Relaxed structures from a DFT study of HCOOH adsorbed on bare RuAl(110)

They can include metastable forms and reference structures, such as a clean host or a free molecule. Learned potentials proposed many of the starting structures, and made any amorphous part.

A slab (Al32CH2O2Ru32), relaxed in r2SCAN+rVV10 with the first 32 atoms held:
69
Lattice="11.9071 0 0 -5.9535 8.4196 0 0 0 23" pbc="T T F"
Al 1.488 0 5
Al 4.465 0 5
Al 7.442 0 5
Al 10.419 0 5
Ru 0 2.105 5
Ru 2.977 2.105 5
Ru 5.954 2.105 5
Ru 8.93 2.105 5
Al -1.488 4.21 5
Al 1.488 4.21 5
Al 4.465 4.21 5
Al 7.442 4.21 5
Ru -2.977 6.315 5
Ru 0 6.315 5
Ru 2.977 6.315 5
Ru 5.954 6.315 5
Ru 0 0 7.105
Ru 2.977 0 7.105
Ru 5.954 0 7.105
Ru 8.93 0 7.105
Al -1.488 2.105 7.105
Al 1.488 2.105 7.105
Al 4.465 2.105 7.105
Al 7.442 2.105 7.105
Ru -2.977 4.21 7.105
Ru 0 4.21 7.105
Ru 2.977 4.21 7.105
Ru 5.954 4.21 7.105
Al -4.465 6.315 7.105
Al -1.488 6.315 7.105
Al 1.488 6.315 7.105
Al 4.465 6.315 7.105
Al 4.457 0.002 9.184
Al 7.449 0.004 9.189
Ru 0.001 2.096 9.188
Ru 2.973 2.112 9.192
Ru 5.952 2.108 9.197
Ru 8.935 2.115 9.19
Al -1.472 4.209 9.192
Al 1.469 4.21 9.175
Al 4.488 4.209 9.215
Al 7.419 4.21 9.22
Ru -2.973 6.305 9.188
Ru 0 6.322 9.188
Ru 2.973 6.307 9.194
Ru 5.952 6.311 9.198
Al -4.457 8.415 9.187
Al 4.457 8.416 9.185
Ru 5.942 0.005 11.273
Ru 8.94 0 11.29
Al -1.476 2.102 11.288
Al 1.483 2.087 11.286
Al 4.459 2.127 11.272
Al 7.45 2.094 11.269
Ru -2.947 4.205 11.259
Ru 0.022 4.209 11.307
Ru 2.934 4.212 11.256
Al -4.454 6.318 11.266
Al -1.48 6.311 11.285
Al 1.479 6.336 11.288
Al 4.462 6.296 11.279
Ru -2.967 8.418 11.294
Ru 5.951 8.413 11.272
Ru 5.977 4.21 11.446
H 4.035 4.205 13.306
O 6.336 4.192 13.613
O 4.196 4.197 14.313
C 5.482 4.19 14.495
H 5.771 4.18 15.549

A slab (Al32CH2O2Ru32), relaxed in r2SCAN+rVV10 with the first 32 atoms held:
69
Lattice="11.9071 0 0 -5.9535 8.4196 0 0 0 23" pbc="T T F"
Al 1.488 0 5
Al 4.465 0 5
Al 7.442 0 5
Al 10.419 0 5
Ru 0 2.105 5
Ru 2.977 2.105 5
Ru 5.954 2.105 5
Ru 8.93 2.105 5
Al -1.488 4.21 5
Al 1.488 4.21 5
Al 4.465 4.21 5
Al 7.442 4.21 5
Ru -2.977 6.315 5
Ru 0 6.315 5
Ru 2.977 6.315 5
Ru 5.954 6.315 5
Ru 0 0 7.105
Ru 2.977 0 7.105
Ru 5.954 0 7.105
Ru 8.93 0 7.105
Al -1.488 2.105 7.105
Al 1.488 2.105 7.105
Al 4.465 2.105 7.105
Al 7.442 2.105 7.105
Ru -2.977 4.21 7.105
Ru 0 4.21 7.105
Ru 2.977 4.21 7.105
Ru 5.954 4.21 7.105
Al -4.465 6.315 7.105
Al -1.488 6.315 7.105
Al 1.488 6.315 7.105
Al 4.465 6.315 7.105
Al 7.469 0 9.169
Al 10.405 0.001 9.197
Ru -0.01 2.101 9.183
Ru 2.991 2.105 9.228
Ru 5.945 2.099 9.223
Ru 8.926 2.11 9.197
Al -1.496 4.203 9.187
Al 1.483 4.199 9.174
Al 4.471 4.217 9.187
Al 7.444 4.212 9.179
Ru -2.979 6.317 9.183
Ru 0.002 6.313 9.184
Ru 2.976 6.307 9.182
Ru 5.954 6.322 9.184
Al -4.452 8.418 9.21
Al -1.493 8.412 9.222
Al -1.487 6.234 11.227
Ru 8.883 0.007 11.34
Ru 11.884 0.019 11.274
Al 1.477 2.084 11.262
Al 7.416 2.141 11.283
Al 10.397 2.102 11.302
Al 4.48 2.262 11.343
Ru 0.012 4.18 11.272
Ru 8.908 4.21 11.288
Ru 2.948 4.283 11.261
Ru 5.978 4.293 11.276
Al 1.465 6.311 11.267
Al -4.43 6.384 11.272
Al 4.455 6.363 11.28
Ru -2.886 8.379 11.366
Ru 0 8.373 11.417
H 7.392 0.395 12.364
C 4.702 0.315 12.933
O 3.943 1.399 12.946
H -0.682 7.355 14.07
O -1.255 8.131 14.131

A slab (Al32CH2O2Ru32), relaxed in rev-vdW-DF2 with the first 32 atoms held:
69
Lattice="11.9714 0 0 -5.9857 8.465 0 0 0 23.1242" pbc="T T F"
Al 1.496 0 5.027
Al 4.489 0 5.027
Al 7.482 0 5.027
Al 10.475 0 5.027
Ru 0 2.116 5.027
Ru 2.993 2.116 5.027
Ru 5.986 2.116 5.027
Ru 8.978 2.116 5.027
Al -1.496 4.233 5.027
Al 1.496 4.233 5.027
Al 4.489 4.233 5.027
Al 7.482 4.233 5.027
Ru -2.993 6.349 5.027
Ru 0 6.349 5.027
Ru 2.993 6.349 5.027
Ru 5.986 6.349 5.027
Ru 0 0 7.143
Ru 2.993 0 7.143
Ru 5.986 0 7.143
Ru 8.978 0 7.143
Al -1.496 2.116 7.143
Al 1.496 2.116 7.143
Al 4.489 2.116 7.143
Al 7.482 2.116 7.143
Ru -2.993 4.233 7.143
Ru 0 4.233 7.143
Ru 2.993 4.233 7.143
Ru 5.986 4.233 7.143
Al -4.489 6.349 7.143
Al -1.496 6.349 7.143
Al 1.496 6.349 7.143
Al 4.489 6.349 7.143
Al 1.496 0 9.23
Ru 0 2.112 9.241
Ru 2.987 2.118 9.241
Ru 5.977 2.105 9.232
Al -1.501 4.234 9.22
Al 1.483 4.236 9.227
Al 4.497 4.237 9.208
Al 7.49 4.224 9.229
Ru -2.996 6.349 9.242
Ru 6.001 6.346 9.227
Al -1.507 8.463 9.24
Al 4.505 8.462 9.213
Al 7.474 0.004 9.256
Ru 8.987 2.098 9.256
Ru 0.003 6.363 9.259
Ru 2.984 6.362 9.306
Al 7.476 2.193 11.319
Ru 3.022 4.148 11.29
Ru -0.033 4.21 11.324
Ru 5.961 4.239 11.316
Ru -2.971 4.254 11.332
Al 4.517 6.336 11.33
Ru 5.972 8.439 11.322
Ru -3.027 8.457 11.328
Ru 5.988 0.013 11.364
Ru 8.889 0.075 11.426
Al 1.471 2.098 11.377
Al 4.504 2.069 11.366
Al 10.466 2.091 11.368
Al 1.488 6.236 11.441
Al 7.479 6.335 11.379
Al -1.49 6.368 11.371
O 2.402 6.991 12.991
C 2.142 8.284 13.327
O 6.721 0.099 13.499
H 0.338 7.898 14.097
H 8.7 0.187 14.191

A slab (Al32CH2O2Ru32), relaxed in vdW-DF2 with the first 32 atoms held:
69
Lattice="12.2309 0 0 -6.1155 8.6486 0 0 0 23.6256" pbc="T T F"
Al 1.528 0 5.136
Al 4.586 0 5.136
Al 7.644 0 5.136
Al 10.702 0 5.136
Ru 0 2.162 5.136
Ru 3.058 2.162 5.136
Ru 6.116 2.162 5.136
Ru 9.173 2.162 5.136
Al -1.529 4.324 5.136
Al 1.529 4.324 5.136
Al 4.586 4.324 5.136
Al 7.644 4.324 5.136
Ru -3.058 6.487 5.136
Ru 0 6.487 5.136
Ru 3.058 6.487 5.136
Ru 6.116 6.487 5.136
Ru 0 0 7.298
Ru 3.058 0 7.298
Ru 6.116 0 7.298
Ru 9.173 0 7.298
Al -1.528 2.162 7.298
Al 1.529 2.162 7.298
Al 4.586 2.162 7.298
Al 7.644 2.162 7.298
Ru -3.058 4.324 7.298
Ru 0 4.324 7.298
Ru 3.058 4.324 7.298
Ru 6.116 4.324 7.298
Al -4.586 6.487 7.298
Al -1.528 6.487 7.298
Al 1.529 6.487 7.298
Al 4.586 6.487 7.298
Al 1.527 0 9.431
Al 4.571 0 9.437
Ru -0.001 2.159 9.437
Ru 3.049 2.163 9.435
Ru 6.106 2.153 9.425
Al -1.534 4.329 9.416
Al 1.514 4.33 9.426
Al 4.593 4.331 9.405
Al 7.652 4.316 9.426
Ru -3.061 6.486 9.437
Ru 6.133 6.482 9.417
Al 4.609 8.645 9.401
Al 7.632 0.009 9.46
Ru 9.182 2.144 9.456
Ru 0.007 6.506 9.464
Ru 3.046 6.513 9.524
Ru 3.088 4.22 11.536
Ru 6.097 0.027 11.603
Al 1.494 2.135 11.62
Al 4.601 2.11 11.604
Al 10.689 2.133 11.612
Al 7.636 2.249 11.552
Ru -3.037 4.348 11.58
Ru -0.042 4.293 11.573
Ru 6.096 4.326 11.567
Al -1.524 6.506 11.61
Al 4.631 6.452 11.561
Al 7.64 6.473 11.618
Ru -3.104 8.639 11.579
Ru 6.081 8.614 11.572
Ru 9.077 0.098 11.691
Al 1.522 6.326 11.717
O 2.348 7.083 13.285
C 2.177 8.402 13.626
O 6.877 0.118 13.823
H 8.871 0.064 14.496
H 0.356 8.137 14.45

A slab (Al32CH2O2Ru32), relaxed in rev-vdW-DF2 with the first 32 atoms held:
69
Lattice="11.9714 0 0 -5.9857 8.465 0 0 0 23.1242" pbc="T T F"
Al 1.496 0 5.027
Al 4.489 0 5.027
Al 7.482 0 5.027
Al 10.475 0 5.027
Ru 0 2.116 5.027
Ru 2.993 2.116 5.027
Ru 5.986 2.116 5.027
Ru 8.978 2.116 5.027
Al -1.496 4.233 5.027
Al 1.496 4.233 5.027
Al 4.489 4.233 5.027
Al 7.482 4.233 5.027
Ru -2.993 6.349 5.027
Ru 0 6.349 5.027
Ru 2.993 6.349 5.027
Ru 5.986 6.349 5.027
Ru 0 0 7.143
Ru 2.993 0 7.143
Ru 5.986 0 7.143
Ru 8.978 0 7.143
Al -1.496 2.116 7.143
Al 1.496 2.116 7.143
Al 4.489 2.116 7.143
Al 7.482 2.116 7.143
Ru -2.993 4.233 7.143
Ru 0 4.233 7.143
Ru 2.993 4.233 7.143
Ru 5.986 4.233 7.143
Al -4.489 6.349 7.143
Al -1.496 6.349 7.143
Al 1.496 6.349 7.143
Al 4.489 6.349 7.143
Al 7.502 0.001 9.219
Al 10.459 0.002 9.241
Ru -0.01 2.111 9.234
Ru 8.975 2.121 9.245
Al -1.504 4.228 9.228
Al 1.491 4.221 9.212
Al 4.497 4.241 9.229
Al 7.485 4.237 9.22
Ru 0.005 6.348 9.23
Ru 2.992 6.344 9.229
Ru -2.995 6.356 9.234
Ru 5.986 6.359 9.234
Al 1.511 0 9.254
Ru 3.009 2.114 9.279
Ru 5.976 2.111 9.27
Al -1.494 8.458 9.269
Ru 11.949 0.018 11.315
Al 1.495 2.087 11.348
Ru 0.017 4.192 11.311
Ru 8.953 4.227 11.326
Ru 2.959 4.303 11.296
Ru 6.013 4.318 11.315
Al -1.486 6.253 11.298
Al 1.469 6.34 11.348
Ru 8.922 0.007 11.379
Al 10.448 2.109 11.393
Al 7.447 2.154 11.36
Al 4.507 2.285 11.424
Al -4.453 6.418 11.358
Al 4.472 6.396 11.368
Ru -2.887 8.413 11.415
Ru -0.002 8.413 11.473
H 7.427 0.37 12.439
C 4.701 0.29 12.992
O 3.962 1.4 13.024
H -0.726 7.347 14.126
O -1.299 8.136 14.193

A slab (Al32CH2O2Ru32), relaxed in vdW-DF2 with the first 32 atoms held:
69
Lattice="12.2309 0 0 -6.1155 8.6486 0 0 0 23.6256" pbc="T T F"
Al 1.528 0 5.136
Al 4.586 0 5.136
Al 7.644 0 5.136
Al 10.702 0 5.136
Ru 0 2.162 5.136
Ru 3.058 2.162 5.136
Ru 6.116 2.162 5.136
Ru 9.173 2.162 5.136
Al -1.529 4.324 5.136
Al 1.529 4.324 5.136
Al 4.586 4.324 5.136
Al 7.644 4.324 5.136
Ru -3.058 6.487 5.136
Ru 0 6.487 5.136
Ru 3.058 6.487 5.136
Ru 6.116 6.487 5.136
Ru 0 0 7.298
Ru 3.058 0 7.298
Ru 6.116 0 7.298
Ru 9.173 0 7.298
Al -1.528 2.162 7.298
Al 1.529 2.162 7.298
Al 4.586 2.162 7.298
Al 7.644 2.162 7.298
Ru -3.058 4.324 7.298
Ru 0 4.324 7.298
Ru 3.058 4.324 7.298
Ru 6.116 4.324 7.298
Al -4.586 6.487 7.298
Al -1.528 6.487 7.298
Al 1.529 6.487 7.298
Al 4.586 6.487 7.298
Al 1.524 0.005 9.445
Al 7.653 -0.001 9.425
Al 10.697 0.004 9.431
Ru -0.007 2.165 9.432
Ru 9.173 2.161 9.436
Al -1.539 4.326 9.429
Al 1.529 4.313 9.41
Al 4.585 4.329 9.429
Al 7.652 4.329 9.415
Ru -3.059 6.497 9.422
Ru 0.006 6.487 9.43
Ru 3.06 6.491 9.425
Ru 6.116 6.493 9.424
Ru 3.077 2.153 9.48
Ru 6.1 2.155 9.496
Al -1.503 8.642 9.461
Ru 3.007 4.388 11.549
Ru 9.156 0.007 11.614
Ru 12.185 0.018 11.574
Al 1.525 2.13 11.605
Al 7.641 2.223 11.57
Al 10.682 2.18 11.626
Ru 0.014 4.299 11.558
Ru 9.155 4.338 11.575
Ru 6.143 4.411 11.553
Al -1.517 6.42 11.576
Al -4.576 6.548 11.607
Al 1.502 6.492 11.582
Al 4.569 6.51 11.606
Ru -3.023 8.595 11.558
Al 4.569 2.347 11.747
Ru -0.023 8.583 11.787
H 7.642 0.483 12.589
C 5.215 0.588 13.526
O 4.521 1.68 13.552
O 5.314 0.007 14.749
H -0.259 7.852 14.658
